Relaxed structures from a DFT study of these cases:
- pseudomorphic Fe on Zn(0001)
- Fe (Im-3m)

They can include metastable forms and reference structures, such as a clean host or a free molecule. Learned potentials proposed many of the starting structures, and made any amorphous part.

Whole layers (FeZn8, net moment 2.9 μB), relaxed in r2SCAN+rVV10 with the first 2 atoms held:
9
Lattice="2.5944 0 0 1.2972 2.2468 0 0 0 39.1" pbc="T T F"
Zn 0 0 2
Zn 2.594 1.498 4.44
Zn 1.297 2.246 6.833
Zn 2.594 1.495 9.267
Zn 1.297 2.242 11.755
Zn 2.594 1.492 14.22
Zn 1.297 2.241 16.626
Zn 2.594 1.492 18.957
Fe 1.297 2.241 21.148

Whole layers (FeZn8, net moment 2.9 μB), relaxed in r2SCAN+rVV10 with the first 2 atoms held:
9
Lattice="2.5944 0 0 1.2972 2.2468 0 0 0 39.1" pbc="T T F"
Zn 0 0 2
Zn 2.594 1.498 4.44
Zn 1.297 2.246 6.831
Zn 2.594 1.494 9.264
Zn 1.297 2.24 11.752
Zn 2.594 1.49 14.221
Zn 1.297 2.239 16.633
Zn 2.594 1.49 18.992
Fe 1.297 0.742 21.192

Whole layers (FeZn8, net moment 2.6 μB), relaxed in PBEsol with the first 2 atoms held:
9
Lattice="2.5966 0 0 1.2983 2.2487 0 0 0 39.1332" pbc="T T F"
Zn 0 0 2.002
Zn 2.597 1.499 4.444
Zn 1.298 2.248 6.844
Zn 2.597 1.497 9.288
Zn 1.298 2.245 11.771
Zn 2.597 1.494 14.237
Zn 1.298 2.243 16.648
Zn 2.597 1.493 18.981
Fe 1.298 2.242 21.081

Whole layers (FeZn8, net moment 2.6 μB), relaxed in rev-vdW-DF2 with the first 2 atoms held:
9
Lattice="2.6269 0 0 1.3135 2.275 0 0 0 39.5899" pbc="T T F"
Zn 0 0 2.025
Zn 2.627 1.517 4.496
Zn 2.627 0.001 6.967
Zn 2.627 1.518 9.489
Zn 0 0 12.043
Zn 2.627 1.518 14.589
Zn 2.627 0.001 17.078
Zn 2.627 1.518 19.479
Fe 2.627 0.001 21.612

Whole layers (FeZn8, net moment 2.8 μB), relaxed in RPBE with the first 2 atoms held:
9
Lattice="2.6765 0 0 1.3383 2.3179 0 0 0 40.3375" pbc="T T F"
Zn 0 0 2.063
Zn 2.677 1.545 4.581
Zn 2.677 0.002 7.1
Zn 2.677 1.548 9.668
Zn 2.677 0.005 12.276
Zn 2.677 1.551 14.874
Zn 2.677 0.006 17.413
Zn 2.677 1.552 19.865
Fe 2.677 0.007 22.055

Whole layers (Fe2Zn8, net moment 5 μB), relaxed in PBEsol with the first 2 atoms held:
10
Lattice="2.5966 0 0 1.2983 2.2487 0 0 0 39.1332" pbc="T T F"
Zn 0 0 2.002
Zn 2.597 1.499 4.444
Zn 2.597 0.001 6.838
Zn 2.597 1.501 9.273
Zn 2.597 0.002 11.751
Zn 2.597 1.501 14.212
Zn 1.298 2.248 16.614
Zn 2.597 1.508 18.933
Fe 1.298 2.248 21.031
Fe 1.298 0.028 22.967

Whole layers (Fe2Zn8, net moment 5.1 μB), relaxed in rev-vdW-DF2 with the first 2 atoms held:
10
Lattice="2.6269 0 0 1.3135 2.275 0 0 0 39.5899" pbc="T T F"
Zn 0 0 2.025
Zn 2.627 1.517 4.496
Zn 3.937 2.274 6.965
Zn 2.621 1.516 9.485
Zn 3.931 2.274 12.038
Zn 2.615 1.518 14.586
Zn 3.926 2.275 17.067
Zn 2.61 1.528 19.452
Fe 2.609 0.002 21.579
Fe 1.295 0.029 23.531

Whole layers (Fe2Zn8, net moment 5.3 μB), relaxed in RPBE with the first 2 atoms held:
10
Lattice="2.6765 0 0 1.3383 2.3179 0 0 0 40.3375" pbc="T T F"
Zn 0 0 2.063
Zn 2.677 1.545 4.581
Zn 0 0 7.103
Zn 2.676 1.546 9.675
Zn 2.676 0.001 12.283
Zn 2.675 1.55 14.881
Zn 2.675 0.004 17.409
Zn 2.675 1.565 19.833
Fe 2.674 0.004 22.009
Fe 1.336 0.032 24.005

Whole layers (Fe2Zn8, net moment 5.6 μB), relaxed in r2SCAN+rVV10 with the first 2 atoms held:
10
Lattice="2.5944 0 0 1.2972 2.2468 0 0 0 39.1" pbc="T T F"
Zn 0 0 2
Zn 2.594 1.498 4.44
Zn 1.298 2.246 6.833
Zn 2.595 1.497 9.267
Zn 1.298 2.246 11.751
Zn 2.596 1.497 14.205
Zn 1.299 2.246 16.592
Zn 2.596 1.504 18.895
Fe 1.299 2.233 21.048
Fe 1.299 0.022 23.098

Whole layers (Fe3Zn8, net moment 8.4 μB), relaxed in r2SCAN+rVV10 with the first 2 atoms held:
11
Lattice="2.5944 0 0 1.2972 2.2468 0 0 0 39.1" pbc="T T F"
Zn 0 0 2
Zn 2.594 1.498 4.44
Zn 0 0 6.834
Zn 2.594 1.5 9.271
Zn 2.594 0.004 11.761
Zn 2.594 1.502 14.219
Zn 2.594 0.005 16.605
Zn 2.594 1.507 18.907
Fe 1.297 2.232 21.059
Fe 1.297 0.039 23.153
Fe 2.594 0.059 25.216

Whole layers (Fe3Zn8, net moment 7.3 μB), relaxed in PBEsol with the first 2 atoms held:
11
Lattice="2.5966 0 0 1.2983 2.2487 0 0 0 39.1332" pbc="T T F"
Zn 0 0 2.002
Zn 2.597 1.499 4.444
Zn 1.298 2.248 6.837
Zn 2.597 1.498 9.273
Zn 1.298 2.248 11.752
Zn 2.597 1.5 14.213
Zn 2.597 0.001 16.612
Zn 2.597 1.507 18.929
Fe 1.298 2.242 21.013
Fe 1.298 0.03 22.998
Fe 2.597 0.042 24.976

Whole layers (Fe3Zn8, net moment 7.6 μB), relaxed in rev-vdW-DF2 with the first 2 atoms held:
11
Lattice="2.6269 0 0 1.3135 2.275 0 0 0 39.5899" pbc="T T F"
Zn 0 0 2.025
Zn 2.627 1.517 4.496
Zn 1.314 2.274 6.962
Zn 2.627 1.514 9.482
Zn 1.314 2.272 12.038
Zn 2.628 1.514 14.588
Zn 1.315 2.27 17.064
Zn 2.628 1.518 19.444
Fe 1.315 2.259 21.561
Fe 1.315 0.026 23.573
Fe 2.629 0.04 25.573

Whole layers (Fe3Zn8, net moment 7.9 μB), relaxed in RPBE with the first 2 atoms held:
11
Lattice="2.6765 0 0 1.3383 2.3179 0 0 0 40.3375" pbc="T T F"
Zn 0 0 2.063
Zn 2.677 1.545 4.581
Zn 2.677 0.001 7.1
Zn 2.677 1.547 9.671
Zn 2.676 0.003 12.283
Zn 2.676 1.55 14.882
Zn 2.676 0.005 17.404
Zn 2.676 1.559 19.824
Fe 1.338 2.311 21.993
Fe 1.338 0.041 24.058
Fe 2.676 0.061 26.096

Whole layers (FeZn8, net moment 2.5 μB), relaxed in r2SCAN+rVV10 with the first 2 atoms held:
9
Lattice="2.5944 0 0 1.2972 2.2468 0 0 0 39.1" pbc="T T F"
Zn 0 0 2
Zn 2.594 1.498 4.44
Zn 0 0 6.851
Zn 2.594 1.499 9.324
Zn 0 0 11.807
Zn 2.594 1.499 14.212
Zn 1.297 2.246 16.53
Fe 2.594 1.5 18.653
Zn 2.594 0.002 20.803

Whole layers (FeZn8, net moment 2.6 μB), relaxed in r2SCAN+rVV10 with the first 2 atoms held:
9
Lattice="2.5944 0 0 1.2972 2.2468 0 0 0 39.1" pbc="T T F"
Zn 0 0 2
Zn 2.594 1.498 4.44
Zn 1.297 2.246 6.85
Zn 2.594 1.496 9.322
Zn 1.297 2.244 11.804
Zn 2.594 1.494 14.21
Zn 1.297 2.242 16.53
Fe 2.594 1.493 18.655
Zn 1.297 0.744 20.807

Whole layers (FeZn8, net moment 1.8 μB), relaxed in PBEsol with the first 2 atoms held:
9
Lattice="2.5966 0 0 1.2983 2.2487 0 0 0 39.1332" pbc="T T F"
Zn 0 0 2.002
Zn 2.597 1.499 4.444
Zn 2.597 0.002 6.854
Zn 2.597 1.504 9.316
Zn 2.597 0.006 11.794
Zn 2.597 1.507 14.204
Zn 2.597 0.009 16.529
Fe 2.597 1.508 18.582
Zn 2.597 0.009 20.668

Whole layers (FeZn8, net moment 2.1 μB), relaxed in rev-vdW-DF2 with the first 2 atoms held:
9
Lattice="2.6269 0 0 1.3135 2.275 0 0 0 39.5899" pbc="T T F"
Zn 0 0 2.025
Zn 2.627 1.517 4.496
Zn 2.627 0.001 6.979
Zn 2.626 1.518 9.526
Zn 2.626 0.002 12.088
Zn 2.625 1.519 14.569
Zn 2.625 0.003 16.954
Fe 2.625 1.52 19.04
Zn 2.625 0.003 21.16

Whole layers (FeZn8, net moment 2.3 μB), relaxed in RPBE with the first 2 atoms held:
9
Lattice="2.6765 0 0 1.3383 2.3179 0 0 0 40.3375" pbc="T T F"
Zn 0 0 2.063
Zn 2.677 1.545 4.581
Zn 2.676 0.001 7.115
Zn 2.676 1.547 9.717
Zn 2.676 0.003 12.334
Zn 2.676 1.55 14.863
Zn 2.676 0.005 17.296
Fe 2.676 1.55 19.431
Zn 2.676 0.005 21.597
